Relaxed structures: amorphous Sn53In40Zn7 oxide

A learned potential made each cell by melting and quenching, and DFT then relaxed it at 0 K.

A cell of the glass, with its volume free (In14O62Sn19Zn3), relaxed in r2SCAN+rVV10:
98
Lattice="10.8049 0 0 0 10.8049 0 0 0 10.8049" pbc="T T T"
O 1.257 1.21 0.139
Sn 3.545 4.71 0.117
O 3.068 9.681 0.229
Sn 9.517 8.072 0.399
O 6.767 1.701 0.519
O 8.164 4.217 0.576
O 5.358 4.066 0.795
In 0.324 4.606 1.101
O 3.214 6.384 1.141
Sn 8.614 2.237 1.179
O 2.206 3.665 1.162
O 10.562 9.699 1.175
O 10.437 6.515 1.298
O 5.816 6.856 1.66
Zn 5.054 1.599 1.783
Sn 6.823 4.965 1.931
Sn 1.648 1.869 2.041
O 10.45 2.708 1.953
O 3.323 0.789 2.253
O 8.689 8.409 2.271
O 8.494 0.718 2.49
In 6.674 8.548 2.489
O 5.88 10.453 2.708
O 7.7 3.216 2.841
Zn 4.162 6.657 2.896
In 9.956 10.14 3.135
O 10.756 4.875 3.272
O 7.981 5.925 3.283
O 3.343 8.508 3.338
In 9.888 6.803 3.352
O 0.751 0.666 3.49
O 5.517 4.995 3.623
O 2.227 2.869 3.728
O 5.384 2.097 3.76
O 0.273 8.476 3.801
In 4.008 10.398 3.802
Sn 7.093 0.907 3.947
In 9.397 3.462 4.079
O 2.832 6.052 4.215
O 6.131 7.885 4.471
Sn 1.92 7.778 4.621
O 8.33 10.076 4.579
In 1.469 4.605 4.768
Sn 4.797 3.68 5.011
Sn 6.921 6.042 5.02
Sn 1.488 1.592 5.201
O 8.396 1.838 5.223
O 0.294 6.358 5.362
O 5.859 10.64 5.393
O 3.212 0.615 5.466
O 0.146 3.068 5.506
O 8.424 7.454 5.521
O 8.351 4.667 5.695
Sn 7.107 9.08 5.893
O 3.068 3.475 5.982
O 2.871 8.633 6.131
O 0.584 0.028 6.157
O 5.366 5.466 6.166
Zn 9.461 0.361 6.307
O 5.785 2.675 6.467
In 4.799 0.881 6.84
Sn 9.735 6.725 6.827
In 7.836 3.021 6.913
O 2.453 5.945 7.249
In 4.268 7.022 7.348
O 5.921 8.331 7.347
O 8.229 9.98 7.277
O 0.325 8.129 7.41
Sn 1.745 9.719 7.437
O 9.229 1.69 7.878
O 1.433 2.33 7.978
In 2.544 3.995 7.982
O 8.08 6.327 8.002
O 3.448 10.788 8.154
O 10.503 5.619 8.327
O 6.011 0.951 8.741
Sn 1.311 6.844 8.754
O 2.804 8.229 8.761
O 7.353 3.691 8.853
O 0.582 10.601 8.869
In 8.052 0.17 9.108
O 4.261 3.861 9.182
In 6.874 7.721 9.198
Sn 0.029 1.883 9.27
O 5.033 6.576 9.354
Sn 8.773 5.034 9.539
O 1.935 5.22 9.799
Sn 5.844 2.804 9.905
Sn 4.431 10.737 9.909
O 8.316 9.122 9.969
O 10.288 3.723 10.077
O 0.497 8.073 10.15
O 9.331 1.136 10.444
O 5.607 9.215 10.381
O 8.14 6.635 10.615
O 4.266 1.703 10.705
In 4.044 7.81 10.721
Sn 1.156 9.988 10.682

A cell of the glass, with its volume free (In14O61Sn19Zn2), relaxed in r2SCAN+rVV10:
96
Lattice="10.77 0 0 0 10.77 0 0 0 10.77" pbc="T T T"
O 2.975 0.948 0.018
O 6.513 0.723 0.124
O 0.211 1.625 0.342
O 4.957 5.631 0.31
Sn 1.274 5.899 0.272
O 2.121 4.066 0.471
O 2.728 7.58 0.561
O 4.895 2.894 0.674
O 10.229 4.902 0.737
O 8.903 9.01 0.674
In 6.793 9.442 0.66
O 4.47 9.722 0.846
Sn 9.313 6.935 0.92
In 10.511 10.356 0.914
Sn 4.639 0.914 1.229
Zn 6.914 2.852 1.342
Zn 6.431 6.142 1.637
O 8.77 2.511 1.701
In 3.727 4.511 1.717
O 0.294 7.328 1.707
O 1.656 9.787 1.723
O 6.414 7.984 1.984
O 2.122 5.818 2.483
O 8.354 6.108 2.527
Sn 2.086 7.924 2.519
O 6.235 10.702 2.472
O 6.136 2.723 3.05
O 5.192 5.383 2.952
O 3.907 0.893 3.109
O 10.009 10.665 3.066
In 9.769 1.95 3.354
O 0.785 2.84 3.743
O 3.294 3.584 3.71
In 5.664 8.798 3.661
O 3.667 8.262 3.831
Sn 6.478 1.024 4.091
Sn 2.457 1.747 4.101
Sn 5.214 4.005 4.344
In 1.266 4.862 4.258
O 1.135 8.202 4.302
Sn 8.412 6.426 4.472
O 8.247 1.732 4.706
Sn 10.666 9.718 4.727
O 6.607 7.243 4.766
O 1.472 0.161 4.887
O 9.165 8.354 4.999
O 7.054 4.806 5.137
O 10.007 5.334 5.053
O 6.533 10.094 5.1
O 2.491 6.074 5.357
O 5.73 2.277 5.5
Sn 2.748 8.022 5.682
O 3.035 1.806 5.99
In 7.615 3.154 6.191
O 4.517 4.533 6.229
O 3.99 9.62 6.325
In 5.724 6.294 6.418
O 9.861 10.759 6.426
In 8.086 9.459 6.462
O 9.573 3.012 6.65
O 1.301 4.053 6.56
In 2.375 0.057 6.899
O 1.281 8.998 6.87
In 4.486 2.481 7.213
Sn 10.295 4.884 7.176
O 3.857 7.049 7.18
O 6.55 8.128 7.199
Sn 2.681 5.306 7.352
O 0.694 6.491 7.402
O 8.462 5.654 7.526
Sn 10.269 1.537 7.77
O 7.061 10.657 7.828
O 6.461 2.988 7.984
Sn 5.252 9.622 7.992
O 9.066 8.438 8.172
O 1.359 1.199 8.266
O 4.783 0.802 8.48
O 5.88 5.918 8.533
Sn 0.263 8.142 8.479
O 3.553 3.672 8.659
Sn 7.595 7.106 8.759
O 10.698 3.49 8.978
O 3.528 9.025 8.985
Sn 6.965 1.399 9.117
O 8.978 1.35 9.251
O 2.476 6.062 9.276
O 6.125 8.491 9.633
In 5.563 4.186 9.692
In 4.278 7.124 9.738
O 0.802 9.575 9.821
In 1.944 2.514 9.886
O 10.566 6.866 9.954
O 7.504 3.321 10.308
O 7.736 6.405 10.62
Sn 9.613 3.119 10.732
Sn 2.668 9.692 10.697

A cell of the glass, with its volume free (In14O62Sn19Zn3), relaxed in r2SCAN+rVV10:
98
Lattice="10.8872 0 0 0 10.8872 0 0 0 10.8872" pbc="T T T"
In 8.276 2.485 0.233
Sn 2.823 2.552 0.185
Sn 0.394 0.379 0.425
O 1.869 7.012 0.604
Sn 9.017 6.478 0.692
In 8.055 9.553 0.655
O 1.847 4.214 0.771
In 2.671 8.918 0.902
O 7.349 0.63 0.984
O 9.98 1.761 1.228
O 4.544 1.849 1.334
O 5.466 4.309 1.281
O 10.564 5.393 1.434
O 4.613 8.209 1.514
O 1.774 1.64 1.718
Sn 5.386 6.267 1.778
O 0.911 9.937 1.853
O 9.271 8.191 2.007
In 0.195 3.307 2.122
O 7.616 6.052 2.129
Sn 1.755 5.867 2.206
O 7.518 2.812 2.295
O 3.582 10.376 2.558
O 3.69 5.755 2.748
Sn 5.532 2.966 2.806
O 7.015 9.514 2.759
In 7.633 0.732 3.055
Sn 2.754 1.177 3.44
Zn 8.089 4.552 3.385
In 10.868 8.937 3.369
Sn 4.934 9.078 3.357
O 1.352 4.395 3.491
O 5.913 7.237 3.483
O 1.128 7.209 3.627
Sn 7.884 7.679 3.591
O 3.707 2.971 3.691
O 9.732 3.582 3.734
O 5.83 1.225 3.951
O 6.131 4.395 4.126
O 9.089 0.636 4.417
O 0.947 1.443 4.415
O 9.132 6.176 4.462
O 3.798 7.898 4.648
In 3.86 4.931 4.683
O 9.251 8.867 4.733
O 1.214 9.511 5.007
In 0.253 5.227 5.093
O 5.608 9.639 5.219
O 3.323 0.497 5.251
Sn 9.787 2.337 5.278
O 7.22 7.601 5.595
Sn 2.02 7.722 5.633
O 2.274 5.698 5.718
Sn 5.324 0.641 5.89
Sn 1.369 0.338 6.091
O 8.039 2.905 6.11
O 5.047 5.751 6.24
Sn 5.231 7.78 6.248
In 8.728 10.402 6.228
In 6.678 4.475 6.255
Sn 9.113 7.333 6.292
O 10.775 3.644 6.411
O 0.207 7.033 6.388
O 5.215 2.572 6.617
O 10.324 0.915 6.746
O 7.055 0.418 6.961
O 8.541 5.66 7.151
O 3.326 8.264 7.169
O 1.963 1.813 7.364
O 9.211 8.89 7.587
O 4.354 0.093 7.674
O 1.217 9.904 7.672
Zn 7.384 2.091 7.909
O 6.159 7.885 7.977
In 3.845 2.136 8.092
In 0.264 2.584 8.277
O 6.889 4.183 8.357
Sn 3 9.801 8.566
Sn 8.932 4.626 8.753
O 9.067 2.551 9.015
O 0.034 4.543 9.066
In 10.634 8.929 9.106
O 3.781 3.56 9.59
Sn 5.73 8.033 9.834
O 6.434 2.186 9.906
O 3.633 0.816 10.041
O 10.189 7.054 9.985
O 3.85 8.737 9.96
O 1.112 1.841 10.096
In 5.719 4.311 10.052
O 1.502 9.811 10.188
O 6.31 9.913 10.229
Zn 0.817 5.68 10.388
O 9.706 10.297 10.452
O 5.227 6.269 10.597
O 8.262 4.722 10.664
Sn 5.497 0.695 10.842
O 7.547 7.693 10.778

A cell of the glass, with its volume free (In16O66Sn20Zn2), relaxed in r2SCAN+rVV10:
104
Lattice="11.0107 0 0 0 11.0107 0 0 0 11.0107" pbc="T T T"
Sn 0.689 9.154 0.033
O 1.892 5.043 0.056
O 5.971 7.913 0.224
O 7.819 10.444 0.355
In 2.571 1.108 0.502
In 0.542 3.542 0.509
O 7.562 3.174 0.631
O 2.402 10.041 0.58
O 5.515 4.828 0.696
O 10.843 7.452 0.79
In 9.552 0.595 0.977
O 8.12 6.412 1.061
In 3.525 5.436 1.34
O 0.506 1.625 1.448
O 5.45 1.721 1.441
Zn 6.599 0.261 1.563
O 10.707 9.975 1.638
Sn 7.217 4.76 1.868
O 3.687 7.486 1.875
Sn 6.997 7.925 1.918
O 3.261 3.532 2.219
O 2.947 1.023 2.554
O 0.452 4.232 2.608
Sn 10.522 8.175 2.64
O 6.375 9.654 2.704
O 8.385 0.867 2.789
Zn 1.543 2.683 2.93
O 6.291 6.335 2.937
Sn 4.554 2.232 3.118
O 8.591 8.447 3.086
O 1.422 8.673 3.06
O 8.499 4.27 3.343
O 5.908 3.786 3.576
In 1.708 10.66 3.556
Sn 3.231 7.889 3.806
O 10.49 6.644 3.936
O 6.072 1.005 4.022
O 3.306 5.818 3.971
Sn 7.977 10.244 4.009
O 3.647 9.849 4.111
Sn 10.371 4.571 4.198
O 0.933 1.505 4.349
In 7.701 2.496 4.306
O 10.007 10.121 4.5
Sn 5.379 5.578 4.577
O 3.934 1.736 5.028
O 9.74 2.796 5.072
O 4.778 7.45 5.216
Sn 4.957 10.863 5.318
O 1.814 7.641 5.431
O 6.59 9.68 5.401
Sn 10.376 0.852 5.526
O 1.097 4.532 5.512
O 8.269 0.752 5.59
O 6.931 5.942 5.835
In 10.394 7.447 5.836
O 1.391 10.614 5.833
In 2.199 1.626 6.096
O 4.329 4.651 6.05
Sn 2.659 5.802 6.087
O 9.825 5.388 6.201
O 7.025 3.014 6.444
In 6.526 7.928 6.513
O 8.686 8.286 6.609
O 3.938 9.947 6.885
Sn 2.086 9.069 7.076
O 5.608 0.832 7.16
O 0.559 2.232 7.219
In 7.993 4.795 7.154
In 4.987 3.105 7.254
Sn 0.18 4.276 7.423
O 9.991 0.3 7.487
Sn 7.582 1.15 7.47
O 0.184 8.502 7.454
O 3.348 1.963 7.725
O 2.844 7.19 7.664
O 2.17 4.688 7.84
O 9.428 3.424 8.03
Sn 9.499 9.364 8.166
O 7.707 10.328 8.254
O 6.25 7.626 8.488
O 1.993 10.689 8.535
Sn 4.016 0.235 8.562
O 0.058 5.829 8.829
Sn 0.353 1.018 8.932
O 5.248 4.127 9.015
O 7.172 2.111 9.168
O 7.86 5.229 9.258
Sn 2.084 6.127 9.338
In 5.856 6.019 9.75
O 8.864 8.213 9.657
O 4.824 9.822 9.692
In 6.881 9.244 9.845
O 10.642 10.27 9.783
Sn 8.629 3.326 9.919
O 1.861 8.063 9.916
O 1.495 2.221 10.029
O 4.173 1.383 10.207
O 9.815 1.712 10.192
O 3.881 6.472 10.273
In 9.534 6.409 10.359
In 5.58 2.838 10.663
O 9.851 4.472 10.996
In 3.82 8.505 10.981

A cell of the glass, with its volume free (In14O61Sn19Zn2), relaxed in r2SCAN+rVV10:
96
Lattice="10.8287 0 0 0 10.8287 0 0 0 10.8287" pbc="T T T"
Sn 7.827 0.941 0.005
O 3.199 8.69 0.014
Sn 5.467 4.291 0.129
Sn 2.758 6.633 0.576
O 0.808 7.222 0.772
Sn 0.801 3.682 0.904
O 9.99 4.862 0.913
O 6.233 0.043 1.022
In 0.247 9.226 1.092
O 9.047 10.482 1.2
O 2.401 4.728 1.433
O 4.642 2.674 1.462
In 7.589 8.883 1.693
O 7.736 1.851 2.009
O 5.523 4.951 2.01
O 5.378 8.581 2.023
In 9.495 6.274 2.347
O 7.512 6.905 2.408
Sn 5.81 1.459 2.476
O 0.63 2.616 2.513
O 9.818 8.317 2.478
O 3.411 7.015 2.57
O 1.493 9.4 2.756
In 3.772 3.972 2.955
Sn 5.55 6.716 2.956
Sn 8.966 0.677 3.113
In 3.481 9.139 3.069
O 4.528 0.144 3.183
O 7.67 10.005 3.557
O 10.231 5.302 3.977
O 10.495 10.786 4.083
O 9.313 2.394 4.193
Sn 0.108 8.826 4.201
Sn 0.277 3.463 4.31
O 4.658 5.477 4.348
O 3.995 2.38 4.374
O 6.46 1.562 4.463
O 2.172 4.353 4.475
Zn 2.8 6.209 4.673
O 1.391 7.473 4.865
O 6.033 7.548 4.941
O 9.299 7.695 4.957
O 3.669 9.555 5.129
Sn 4.717 0.521 5.2
O 7.644 4.474 5.208
In 7.628 8.886 5.339
O 1.283 2.145 5.529
Sn 7.854 2.546 5.611
Sn 9.424 5.888 5.887
Sn 3.126 3.13 6.008
O 8.746 0.639 6.086
In 6.072 5.562 6.105
O 10.219 4.042 6.15
O 0.334 9.422 6.197
In 0.099 0.656 6.319
O 6.024 10.174 6.351
O 3.113 6.681 6.633
In 4.635 8.344 6.579
O 4.678 4.205 6.834
O 3.965 1.415 6.872
Sn 1.483 7.895 6.924
O 7.901 6.223 7.119
O 0.095 6.441 7.244
O 6.908 2.085 7.346
O 2.202 4.025 7.526
O 8.087 9.006 7.466
Sn 7.567 0.132 7.644
O 3.05 9.004 7.767
O 10.165 2.149 7.879
Sn 0.334 3.87 7.932
O 5.458 6.882 7.862
O 1.271 0.472 8.192
In 3.724 5.419 8.411
In 5.062 1.834 8.666
Zn 9.645 9.034 8.654
O 0.72 8.572 8.85
O 9.867 4.84 9.014
In 7.272 7.093 9.003
O 9.079 0.056 9.22
O 6.469 0.306 9.299
Sn 2.279 9.953 9.314
O 4.362 3.563 9.477
Sn 10.804 1.22 9.558
O 1.986 5.926 9.583
In 0.029 6.611 9.639
O 3.965 0.154 9.801
O 1.073 2.944 9.93
O 9.115 7.658 9.957
O 7.06 5.369 10.233
In 8.569 4.005 10.349
O 6.861 2.727 10.427
O 4.446 6.043 10.496
O 6.694 8.567 10.465
O 9.516 2.149 10.827
Sn 5.054 9.575 10.803
O 0.98 10.726 10.754
